Relaxed structures from a DFT study of these cases:
- an O vacancy with added H near the interface of amorphous Al2O3 on amorphous InGaZn4O7
- an O vacancy near the interface of amorphous Al2O3 on amorphous InGaZn4O7

They can include metastable forms and reference structures, such as a clean host or a free molecule. Learned potentials proposed many of the starting structures, and made any amorphous part.

A periodic cell (Al52Ga11HIn11O154Zn44, charge +2, net moment 1 μB), relaxed in r2SCAN:
273
Lattice="11 0 0 0 11 0 0 0 25.5228" pbc="T T T"
O 2.186 0.302 0.021
Al 3.627 1.334 0.043
Zn 3.574 4.335 0.084
Zn 0.558 1.318 0.179
O 5.513 3.852 0.173
Zn 2.374 6.86 0.223
O 8.58 7.753 0.198
Al 10.689 4.578 0.354
Zn 5.099 8.634 0.387
Ga 6.652 0.489 0.512
Zn 10.544 7.896 0.493
O 7.006 9.719 0.591
In 7.571 5.825 0.677
O 3.205 8.791 0.767
Zn 8.623 2.3 1.4
O 2.99 5.585 1.446
O 6 7.198 1.443
O 3.956 1.862 1.702
O 10.43 1.552 1.816
O 7.766 3.967 2.049
O 6.878 1.349 2.121
O 10.846 4.466 2.148
In 7.732 8.448 2.142
O 0.815 7.622 2.177
In 5.721 3.181 2.27
Zn 4.454 6.517 2.389
Zn 1.333 5.735 2.55
O 8.646 6.59 2.593
Zn 2.36 8.86 2.567
Zn 10.676 10.887 2.75
Ga 3.047 0.94 3.023
O 9.522 9.361 2.977
O 1.664 10.652 3.028
Zn 0.332 2.764 3.156
O 4.865 4.858 3.304
In 8.952 4.796 3.615
Zn 10.466 7.702 3.606
O 3.771 7.909 3.626
O 6.93 9.59 3.676
Zn 6.309 0.606 3.845
O 2.151 2.388 3.827
O 4.367 10.972 3.859
O 5.492 2.488 4.378
O 1.94 5.465 4.43
Zn 5.24 8.95 4.446
In 3.418 3.843 4.627
Ga 8.652 10.02 4.617
O 10.191 3.341 4.705
O 10.304 0.172 4.783
Zn 5.743 5.734 4.803
O 9.965 6.296 5.039
O 0.905 8.431 5.014
Zn 1.102 10.383 5.025
Zn 2.575 7.299 5.067
O 7.562 4.991 5.245
O 7.681 0.448 5.359
O 6.362 7.376 5.534
Zn 4.277 0.57 5.691
In 0.381 4.803 5.729
O 8.926 8.63 5.796
Zn 9.449 1.605 5.871
Ga 8.137 6.827 5.866
O 4.643 4.648 6.06
In 6.467 3.227 6.159
O 5.066 9.757 6.247
O 2.407 0.089 6.288
O 1.825 3.543 6.634
In 10.716 7.912 6.665
O 3.27 7.723 6.806
Zn 6.678 10.836 6.928
O 5.391 1.454 7.019
Zn 1.581 1.609 7.068
O 8.211 2.444 7.154
Zn 5.583 8.139 7.244
Zn 3.27 9.585 7.341
O 0.605 6.106 7.445
O 10.729 1.476 7.573
O 8.678 6.834 7.684
Zn 4.703 5.136 7.909
O 6.268 4.064 8.172
Zn 2.434 6.795 8.21
O 0.394 9.051 8.262
O 6.821 9.576 8.41
Zn 9.699 2.837 8.545
Ga 1.97 3.869 8.472
Zn 4.291 1.246 8.594
O 5.55 6.765 8.555
Zn 10.929 10.911 8.655
O 2.622 2.173 8.845
Zn 7.031 2.414 8.809
Zn 7.3 5.655 8.832
Zn 10.223 5.666 8.873
O 3.933 10.344 8.999
O 3.148 5.123 9.093
In 8.438 8.483 9.178
O 8.786 4.457 9.324
O 0.433 4.011 9.45
O 9.455 10.242 9.817
O 5.723 1.459 9.933
O 2.345 7.698 9.871
O 10.112 7.223 10.05
Ga 0.6 8.208 9.985
Zn 5.732 10.224 10.043
O 8.575 2.083 10.13
O 1.222 0.122 10.165
O 7.478 7.073 10.425
Zn 5.538 7.314 10.412
In 2.905 9.611 10.741
Ga 8.466 0.419 10.896
In 2.219 1.79 10.934
Zn 3.625 5.165 11.023
Ga 8.429 3.748 11.097
O 6.604 3.959 11.341
O 4.778 8.854 11.289
Ga 5.442 2.511 11.403
Zn 0.416 4.4 11.372
O 7.04 10.489 11.438
O 3.733 3.24 11.498
Zn 10.938 10.541 11.514
O 0.969 8.953 11.692
O 9.652 5.011 11.805
Zn 8.908 6.979 11.769
O 3.436 0.341 11.874
O 4.927 6.171 11.97
O 0.78 2.653 12.222
O 9.632 0.559 12.326
O 1.956 5.248 12.49
O 9.223 8.627 12.714
H 2.336 4.399 12.815
Zn 6.417 5.291 12.806
O 8.451 2.853 12.965
Zn 4.738 7.855 13.012
Zn 7.641 9.611 13.041
O 5.641 1.668 13.136
Ga 10.158 2.13 13.22
Al 4.189 0.523 13.425
Zn 10.966 8.68 13.434
O 7.957 6.181 13.642
Zn 9.562 5.179 13.771
O 2.926 7.621 13.798
Al 1.828 6.286 14.004
Ga 7.101 2.45 14.148
O 0.117 6.827 14.105
O 6.318 8.319 14.143
Zn 1.618 2.442 14.216
Zn 4.264 3.262 14.162
O 0.141 1.222 14.44
O 3.282 1.594 14.422
O 10.61 3.762 14.389
O 6.127 4.072 14.383
O 4.234 9.979 14.351
O 7.145 10.679 14.621
O 1.198 9.641 14.695
Al 2.821 8.974 14.918
Al 7.563 7.299 14.979
Al 5.779 9.751 15.303
Al 0.307 10.931 15.534
O 1.629 5.698 15.681
O 7.828 1.898 15.771
Al 10.945 6.794 15.909
O 9.101 7.716 15.866
O 9.661 10.362 15.94
Al 8.098 0.175 15.989
O 4.231 5.676 15.982
Al 10.865 3.844 16.118
Al 5.872 4.799 16.086
O 1.577 3.159 16.218
O 6.709 6.411 16.215
O 4.566 3.264 16.25
Al 2.955 4.387 16.287
O 3.125 8.357 16.538
O 5.315 0.128 16.6
O 10.099 5.417 16.588
O 6.47 8.915 16.723
O 0.915 0.444 17.024
O 7.408 4.179 16.976
O 0.335 8.182 17.006
Al 9.709 8.939 16.992
Al 4.842 1.755 17.155
O 9.918 2.91 17.225
Al 1.611 1.903 17.539
Al 7.993 2.548 17.517
Al 3.577 6.517 17.475
Al 8.598 5.33 17.585
O 7.746 0.03 17.743
Al 6.454 7.452 17.806
Al 1.897 8.647 17.823
O 3.284 1.496 17.964
O 3.002 4.793 17.981
Al 6.109 10.247 18.024
O 6.191 2.337 18.206
O 5.076 6.495 18.437
O 7.821 6.595 18.551
O 2.439 7.212 18.628
O 9.475 9.414 18.676
O 2.232 10.019 18.839
O 1.117 2.916 18.899
O 8.826 1.904 19.064
Al 10.235 3.069 19.1
O 9.191 4.56 19.124
O 5.944 8.792 19.074
Al 8.954 0.143 19.248
Al 3.353 0.309 19.281
O 5.117 0.139 19.359
Al 2.507 4.167 19.539
Al 5.772 3.087 19.73
O 3.965 3.105 20.105
O 6.479 4.684 20.066
O 1.125 5.285 20.072
Al 5.206 5.909 20.115
O 0.725 8.396 20.128
Al 9.996 8.492 20.077
Al 8.194 5.609 20.177
O 10.683 0.243 20.261
Al 2.015 6.952 20.339
Al 1.185 10.127 20.431
O 9.338 6.979 20.483
O 3.569 5.574 20.643
Al 5.034 8.632 20.591
O 7.766 10.801 20.557
O 2.449 0.404 20.8
Al 6.125 0.343 20.918
O 10.558 3.02 20.939
O 3.299 8.331 20.98
O 5.933 2.076 21.164
O 5.855 7.149 21.207
Al 0.555 4.374 21.441
Al 10.754 1.421 21.675
O 9.52 9.176 21.653
O 5.297 9.968 21.677
Al 4.288 2.625 21.856
O 8.364 5.54 22.044
O 2.177 3.773 22.051
O 1.82 6.627 22.145
Al 9.02 7.291 22.207
Al 8.418 10.479 22.233
O 0.952 10.051 22.368
O 9.239 1.127 22.522
Al 3.282 5.335 22.525
Al 2.357 0.308 22.591
Al 2.96 8.075 22.748
O 3.974 1.139 22.769
O 4.716 4.086 22.819
O 1.075 1.603 22.948
O 6.837 0.321 22.975
O 10.778 4.813 22.983
O 7.63 7.927 23.03
Al 5.969 7.217 23.11
O 4.199 6.836 23.175
O 10.422 7.488 23.295
O 7.55 3.375 23.413
Al 8.946 4.578 23.363
Al 10.617 9.302 23.401
Al 5.07 10.547 23.402
Al 7.901 1.656 23.549
O 3.255 9.844 23.502
Al 0.792 6.355 23.663
Al 1.646 3.255 23.778
O 8.966 9.948 23.904
Al 6.037 4.21 24.015
O 2.29 5.095 24.113
O 5.755 8.865 24.106
O 6.522 5.875 24.237
O 1.914 7.873 24.212
Al 7.717 8.879 24.575
O 3.023 2.716 24.752
Al 2.115 9.557 25.025
O 5.055 0.4 25.09
O 0.402 3.157 25.113
O 9.079 4.737 25.141
O 0.294 9.54 25.115
O 8.023 1.457 25.273
O 0.367 6.147 25.456

A periodic cell (Al52Ga11HIn11O154Zn44, charge +3), relaxed in r2SCAN:
273
Lattice="11 0 0 0 11 0 0 0 25.5228" pbc="T T T"
O 2.192 0.311 0.05
Al 3.629 1.345 0.058
Zn 3.59 4.351 0.094
Zn 0.555 1.314 0.189
O 5.527 3.865 0.177
Zn 2.375 6.876 0.244
O 8.58 7.757 0.214
Al 10.692 4.582 0.374
Zn 5.103 8.647 0.407
Ga 6.652 0.496 0.524
Zn 10.546 7.905 0.492
O 7.001 9.725 0.614
In 7.57 5.826 0.682
O 3.21 8.798 0.781
Zn 8.631 2.305 1.41
O 2.997 5.592 1.456
O 6.013 7.202 1.454
O 3.969 1.872 1.717
O 10.431 1.552 1.831
O 6.886 1.353 2.136
O 7.773 3.973 2.061
O 10.849 4.468 2.17
O 0.826 7.624 2.178
In 7.737 8.449 2.155
In 5.732 3.18 2.267
Zn 4.465 6.518 2.389
Zn 1.341 5.736 2.554
O 8.669 6.6 2.618
Zn 2.366 8.86 2.579
Zn 10.68 10.883 2.751
Ga 3.058 0.937 3.025
O 9.528 9.359 2.992
O 1.672 10.655 3.029
Zn 0.34 2.758 3.164
O 4.887 4.856 3.299
In 8.964 4.793 3.622
Zn 10.458 7.681 3.582
O 3.787 7.908 3.627
O 6.942 9.589 3.693
Zn 6.32 0.597 3.846
O 2.157 2.379 3.84
O 4.375 10.966 3.864
O 5.475 2.477 4.398
O 1.958 5.459 4.433
Zn 5.241 8.96 4.441
In 3.441 3.835 4.606
Ga 8.665 10.016 4.629
O 10.205 3.34 4.722
O 10.318 0.167 4.792
Zn 5.763 5.741 4.791
O 0.937 8.439 4.994
Zn 1.127 10.39 5.01
O 9.972 6.305 5.054
Zn 2.596 7.291 5.062
O 7.574 4.984 5.255
O 7.689 0.445 5.371
O 6.383 7.374 5.537
Zn 4.303 0.586 5.692
In 0.401 4.804 5.722
O 8.934 8.64 5.833
Zn 9.448 1.593 5.868
Ga 8.157 6.829 5.869
O 4.652 4.658 6.043
In 6.469 3.235 6.154
O 2.427 0.097 6.289
O 5.075 9.758 6.251
O 1.837 3.514 6.631
In 10.753 7.948 6.637
O 3.3 7.717 6.802
Zn 6.687 10.812 6.928
Zn 1.544 1.601 7.013
O 5.406 1.45 7.056
O 8.216 2.446 7.15
Zn 5.573 8.119 7.228
Zn 3.28 9.583 7.331
O 0.616 6.132 7.415
O 10.728 1.43 7.587
O 8.661 6.818 7.702
Zn 4.689 5.124 7.887
O 6.238 4.033 8.186
Zn 2.432 6.796 8.191
O 0.415 9.027 8.284
O 6.825 9.564 8.421
Zn 9.693 2.832 8.512
Ga 1.956 3.834 8.461
Zn 4.25 1.234 8.594
O 5.55 6.746 8.553
Zn 10.968 10.89 8.693
Zn 6.992 2.353 8.762
Zn 7.265 5.642 8.817
Zn 10.158 5.698 8.762
O 2.615 2.183 8.958
O 3.913 10.342 8.997
O 3.127 5.102 9.061
In 8.432 8.463 9.196
O 0.347 4.003 9.307
O 8.755 4.46 9.302
O 9.485 10.198 9.838
O 5.711 1.41 9.943
O 2.377 7.694 9.861
Ga 0.62 8.145 9.986
Zn 5.736 10.214 10.044
O 8.551 2.064 10.117
O 10.124 7.169 10.073
O 1.199 0.105 10.252
Zn 5.535 7.325 10.392
O 7.475 7.068 10.463
In 2.892 9.626 10.737
Ga 8.463 0.391 10.856
In 2.183 1.79 11.024
Ga 8.374 3.742 11.02
Zn 3.616 5.191 10.95
Zn 0.234 4.462 11.179
O 4.773 8.866 11.258
Ga 5.451 2.449 11.408
O 6.58 3.92 11.357
O 7.105 10.379 11.421
Zn 10.902 10.445 11.57
O 3.778 3.28 11.664
O 0.977 8.879 11.711
O 9.533 4.983 11.838
Zn 8.915 6.95 11.802
O 3.422 0.343 11.91
O 4.9 6.171 11.955
O 0.693 2.775 12.139
O 1.84 5.378 12.111
O 9.585 0.514 12.331
H 1.989 4.47 12.446
Zn 6.394 5.309 12.767
O 9.317 8.499 12.886
Zn 4.81 7.908 12.968
O 5.667 1.59 13.118
O 8.448 2.864 13.057
Zn 7.777 9.638 13.07
Ga 10.171 2.079 13.174
Al 4.126 0.583 13.485
Zn 0.123 8.506 13.472
O 7.915 6.148 13.688
Zn 4.22 3.454 13.791
Zn 9.194 4.774 13.781
Al 2.092 6.133 13.796
O 3.043 7.592 13.77
O 6.332 8.367 14.126
Ga 7.025 2.408 14.174
O 0.26 1.191 14.311
O 3.269 1.832 14.298
Zn 1.554 2.651 14.279
O 6.064 4.076 14.341
O 2.644 4.569 14.439
O 4.201 10.033 14.415
O 10.575 3.73 14.456
O 0.552 6.724 14.459
O 7.182 10.699 14.625
O 1.227 9.608 14.71
Al 2.836 8.912 14.925
Al 7.513 7.32 14.976
Al 5.791 9.793 15.3
Al 0.348 10.951 15.482
O 7.779 1.932 15.808
Al 10.652 6.979 15.927
O 9.05 7.815 15.871
O 9.68 10.437 15.931
Al 8.102 0.224 16.003
Al 5.882 4.8 16.085
O 4.25 5.703 16.057
Al 10.801 3.827 16.178
Al 3.144 4.245 16.237
O 6.697 6.425 16.217
O 1.524 3.253 16.303
O 4.661 3.256 16.291
O 3.048 8.259 16.542
O 5.347 0.155 16.609
O 10.163 5.463 16.637
O 6.448 8.917 16.721
O 0.914 0.512 16.971
O 7.428 4.207 16.978
Al 9.664 9.074 17.048
O 0.251 8.232 17.061
Al 4.881 1.763 17.206
O 9.853 2.933 17.282
Al 3.586 6.502 17.527
Al 1.603 1.94 17.564
Al 7.969 2.567 17.566
Al 8.628 5.316 17.643
O 7.765 0.021 17.751
Al 6.446 7.448 17.819
O 2.902 4.81 17.903
Al 1.85 8.623 17.854
O 3.284 1.52 17.96
Al 6.117 10.246 18.034
O 6.217 2.354 18.262
O 5.08 6.488 18.484
O 7.837 6.607 18.548
O 2.425 7.202 18.659
O 9.456 9.457 18.736
O 2.206 10.034 18.815
O 1.096 2.911 18.942
O 8.801 1.919 19.12
O 5.94 8.794 19.082
Al 10.218 3.066 19.17
O 9.195 4.571 19.18
O 5.109 0.149 19.349
Al 8.945 0.169 19.309
Al 3.341 0.311 19.271
Al 2.482 4.188 19.507
Al 5.769 3.115 19.772
O 3.954 3.152 20.084
O 6.489 4.706 20.105
O 1.122 5.283 20.097
O 0.721 8.411 20.13
Al 9.992 8.511 20.115
Al 8.189 5.628 20.22
Al 5.207 5.922 20.164
O 10.678 0.267 20.281
Al 2.019 6.957 20.372
Al 1.179 10.142 20.441
O 9.313 7.009 20.508
Al 5.03 8.646 20.607
O 7.741 10.81 20.587
O 3.559 5.598 20.654
O 2.452 0.407 20.799
Al 6.101 0.365 20.934
O 10.555 3.023 20.989
O 3.292 8.344 20.993
O 5.884 2.091 21.189
O 5.859 7.171 21.233
Al 0.579 4.365 21.473
Al 10.749 1.42 21.717
O 9.523 9.2 21.685
O 5.278 9.989 21.686
Al 4.218 2.66 21.865
O 2.209 3.754 22.076
O 8.38 5.553 22.076
O 1.817 6.635 22.166
Al 9.018 7.301 22.241
Al 8.396 10.482 22.265
O 0.948 10.066 22.372
O 9.227 1.127 22.543
Al 3.287 5.352 22.549
Al 2.355 0.316 22.599
O 3.952 1.16 22.783
O 4.716 4.112 22.821
Al 2.957 8.092 22.767
O 6.823 0.334 22.997
O 1.073 1.608 22.976
O 10.798 4.813 23.008
O 7.627 7.949 23.048
Al 5.966 7.239 23.135
O 4.196 6.855 23.19
O 10.425 7.501 23.317
O 7.555 3.386 23.419
Al 8.963 4.574 23.381
Al 10.612 9.32 23.415
Al 5.063 10.563 23.418
O 3.249 9.857 23.516
Al 7.891 1.667 23.565
Al 0.795 6.364 23.686
Al 1.65 3.263 23.811
O 8.96 9.96 23.934
Al 6.041 4.223 24.014
O 2.292 5.105 24.129
O 5.75 8.881 24.123
O 6.52 5.89 24.247
O 1.911 7.885 24.231
Al 7.714 8.89 24.6
O 3.031 2.731 24.775
Al 2.118 9.571 25.045
O 5.054 0.41 25.105
O 0.405 3.16 25.14
O 0.295 9.56 25.128
O 9.084 4.739 25.157
O 8.018 1.469 25.288
O 0.369 6.152 25.475

A periodic cell (Al52Ga11HIn11O154Zn44, charge +1), relaxed in r2SCAN:
273
Lattice="11 0 0 0 11 0 0 0 25.5228" pbc="T T T"
O 2.182 0.297 0.035
Al 3.624 1.327 0.045
Zn 3.571 4.32 0.088
Zn 0.56 1.325 0.176
O 5.506 3.841 0.171
Zn 2.407 6.83 0.16
O 8.578 7.761 0.192
Al 10.686 4.583 0.335
Zn 5.091 8.633 0.381
Ga 6.647 0.493 0.509
Zn 10.545 7.902 0.482
O 7.007 9.725 0.587
In 7.566 5.832 0.674
O 3.196 8.787 0.756
Zn 8.617 2.301 1.4
O 2.99 5.594 1.437
O 5.986 7.206 1.441
O 3.958 1.861 1.701
O 10.431 1.563 1.815
O 6.871 1.351 2.119
O 7.763 3.964 2.052
O 10.848 4.478 2.13
In 7.723 8.458 2.142
O 0.791 7.641 2.175
In 5.717 3.19 2.283
Zn 4.443 6.53 2.401
Zn 1.327 5.76 2.531
O 8.602 6.583 2.572
Zn 2.35 8.866 2.553
Zn 10.674 10.903 2.763
Ga 3.046 0.954 3.031
O 9.512 9.377 2.983
O 1.664 10.663 3.034
Zn 0.329 2.788 3.155
O 4.852 4.87 3.317
In 8.94 4.811 3.619
Zn 10.474 7.734 3.625
O 3.765 7.933 3.63
O 6.922 9.606 3.678
O 2.152 2.41 3.817
Zn 6.304 0.63 3.859
O 4.362 10.994 3.879
O 5.513 2.507 4.385
O 1.935 5.503 4.419
Zn 5.235 8.969 4.466
Ga 8.64 10.04 4.621
O 10.196 3.371 4.705
In 3.395 3.869 4.658
O 10.301 0.192 4.79
Zn 5.741 5.742 4.817
O 9.942 6.318 5.013
O 0.897 8.462 5.014
Zn 1.108 10.41 5.036
Zn 2.571 7.336 5.085
O 7.558 5.002 5.259
O 7.678 0.466 5.373
O 6.361 7.389 5.541
Zn 4.265 0.575 5.716
In 0.378 4.848 5.724
O 8.918 8.65 5.797
Zn 9.449 1.615 5.902
Ga 8.138 6.84 5.88
O 4.641 4.667 6.079
In 6.463 3.24 6.189
O 2.404 0.098 6.309
O 5.072 9.776 6.273
O 1.84 3.567 6.596
In 10.71 7.982 6.681
O 3.265 7.769 6.822
O 5.373 1.476 7.029
Zn 6.674 10.868 6.952
Zn 1.577 1.628 7.078
O 8.218 2.467 7.176
Zn 5.591 8.157 7.258
O 0.603 6.181 7.399
Zn 3.275 9.617 7.417
O 10.729 1.488 7.59
O 8.676 6.859 7.696
Zn 4.696 5.154 7.938
O 6.256 4.074 8.198
Zn 2.414 6.841 8.226
O 0.397 9.114 8.269
Ga 1.981 3.892 8.446
O 6.842 9.6 8.423
Zn 4.288 1.314 8.63
Zn 9.732 2.873 8.58
O 5.546 6.789 8.57
Zn 10.947 10.964 8.727
O 2.578 2.185 8.835
Zn 10.169 5.725 8.819
Zn 7.076 2.451 8.856
Zn 7.282 5.676 8.883
O 3.119 5.171 9.088
O 3.939 10.405 9.062
In 8.454 8.534 9.237
O 0.387 4.107 9.305
O 8.761 4.472 9.355
O 5.753 1.458 9.938
O 2.359 7.791 9.867
O 9.501 10.273 9.893
O 10.13 7.263 10.034
Ga 0.608 8.279 10.003
Zn 5.764 10.273 10.056
O 1.271 0.119 10.223
O 8.611 2.081 10.168
O 7.47 7.111 10.439
Zn 5.522 7.361 10.423
In 2.922 9.679 10.839
Ga 8.532 0.443 11.006
In 2.212 1.825 10.994
Ga 8.454 3.743 11.144
Zn 3.591 5.169 11.058
Zn 0.376 4.486 11.246
O 3.756 3.239 11.299
O 4.793 8.906 11.327
Ga 5.448 2.519 11.405
O 6.62 3.96 11.371
O 7.079 10.497 11.452
Zn 0.009 10.611 11.628
O 0.973 8.969 11.73
O 9.641 5.069 11.805
Zn 8.909 6.966 11.782
O 0.536 2.674 11.863
O 4.92 6.192 11.952
O 3.322 0.405 12.139
O 9.655 0.537 12.487
O 1.918 5.191 12.458
O 9.211 8.61 12.709
H 2.226 4.323 12.845
Zn 6.406 5.319 12.814
O 8.517 2.859 12.959
Zn 4.717 7.856 13.036
Zn 7.613 9.557 13.046
O 5.627 1.703 13.132
Ga 10.324 2.178 13.225
Zn 10.948 8.639 13.442
Al 4.266 0.503 13.614
O 7.965 6.149 13.665
Zn 9.547 5.117 13.777
O 2.892 7.544 13.788
Al 1.787 6.215 13.988
Ga 7.118 2.508 14.101
O 0.088 6.785 14.094
Zn 4.209 3.382 14.16
O 6.329 8.233 14.164
O 0.556 1.229 14.254
O 4.268 9.827 14.315
Zn 2.061 2.411 14.424
O 10.604 3.712 14.404
O 6.109 4.09 14.385
O 7.085 10.621 14.608
O 1.205 9.59 14.699
Al 2.817 8.9 14.903
O 3.715 1.336 15.046
Al 7.584 7.257 15.012
Al 5.783 9.635 15.339
Al 0.374 10.975 15.437
O 7.825 1.879 15.701
O 1.586 5.657 15.676
O 9.133 7.733 15.843
O 9.695 10.4 15.813
Al 8.102 0.161 15.902
Al 10.902 6.779 15.901
O 4.227 5.735 15.987
Al 10.884 3.829 16.124
Al 5.844 4.77 16.121
O 1.588 3.151 16.291
O 4.562 3.366 16.303
Al 2.955 4.416 16.291
O 6.771 6.339 16.256
O 3.129 8.333 16.538
O 10.053 5.39 16.56
O 5.286 10.942 16.62
O 6.587 8.845 16.73
Al 4.622 1.617 16.774
Al 9.746 8.995 16.927
O 0.841 0.456 16.99
O 7.373 4.099 17.015
O 0.337 8.169 16.991
O 9.954 2.867 17.227
Al 7.86 2.426 17.502
Al 3.582 6.539 17.484
Al 1.563 1.881 17.576
Al 8.566 5.261 17.578
O 7.779 0.052 17.674
Al 6.49 7.419 17.829
Al 1.887 8.64 17.802
O 3.248 1.448 17.915
O 2.978 4.83 17.989
Al 6.145 10.228 18.027
O 6.076 2.188 18.069
O 5.076 6.507 18.451
O 7.823 6.536 18.572
O 2.441 7.231 18.636
O 9.488 9.426 18.632
O 2.191 10.024 18.807
O 1.107 2.896 18.944
O 8.767 1.905 19.06
Al 10.198 3.047 19.08
O 9.209 4.55 19.125
O 6.015 8.766 19.081
Al 8.961 0.148 19.223
Al 3.357 0.289 19.24
O 5.097 0.045 19.38
Al 2.481 4.159 19.526
Al 5.702 3.004 19.575
O 6.441 4.604 19.999
Al 9.983 8.478 20.04
O 3.923 3.079 20.079
O 1.11 5.295 20.067
Al 5.203 5.856 20.104
O 0.712 8.395 20.128
O 10.673 0.255 20.237
Al 8.187 5.577 20.161
Al 2.006 6.951 20.332
Al 1.172 10.127 20.404
O 9.337 6.965 20.471
O 7.763 10.792 20.526
O 3.561 5.558 20.645
Al 5.055 8.607 20.571
O 2.451 0.385 20.771
Al 6.113 0.311 20.894
O 10.522 3.016 20.942
O 3.312 8.326 20.968
O 5.926 2.05 21.069
O 5.854 7.103 21.198
Al 0.522 4.376 21.423
O 9.503 9.172 21.621
Al 10.754 1.421 21.663
O 5.336 9.918 21.69
Al 4.337 2.608 21.805
O 8.335 5.533 22.026
O 2.136 3.794 22.051
O 1.819 6.635 22.14
Al 9.009 7.29 22.183
Al 8.41 10.478 22.205
O 0.94 10.059 22.347
O 9.243 1.115 22.515
Al 3.27 5.324 22.509
Al 2.366 0.306 22.556
O 3.992 1.131 22.732
Al 2.963 8.073 22.731
O 4.712 4.064 22.803
O 1.084 1.597 22.931
O 6.834 0.333 22.957
O 10.752 4.837 22.967
O 7.624 7.912 23.025
Al 5.965 7.202 23.097
O 4.193 6.83 23.176
O 10.41 7.497 23.278
O 7.543 3.366 23.408
Al 8.928 4.583 23.35
Al 10.609 9.308 23.378
Al 5.074 10.541 23.389
Al 7.908 1.649 23.542
O 3.251 9.85 23.489
Al 0.775 6.363 23.642
Al 1.65 3.246 23.761
O 8.953 9.943 23.879
Al 6.026 4.197 24.009
O 2.296 5.098 24.116
O 5.757 8.859 24.109
O 6.514 5.862 24.234
O 1.907 7.882 24.195
Al 7.71 8.876 24.564
O 3.018 2.704 24.748
Al 2.108 9.559 25.013
O 5.053 0.4 25.08
O 0.396 3.159 25.091
O 9.071 4.74 25.131
O 0.286 9.548 25.095
O 8.025 1.453 25.269
O 0.365 6.154 25.439
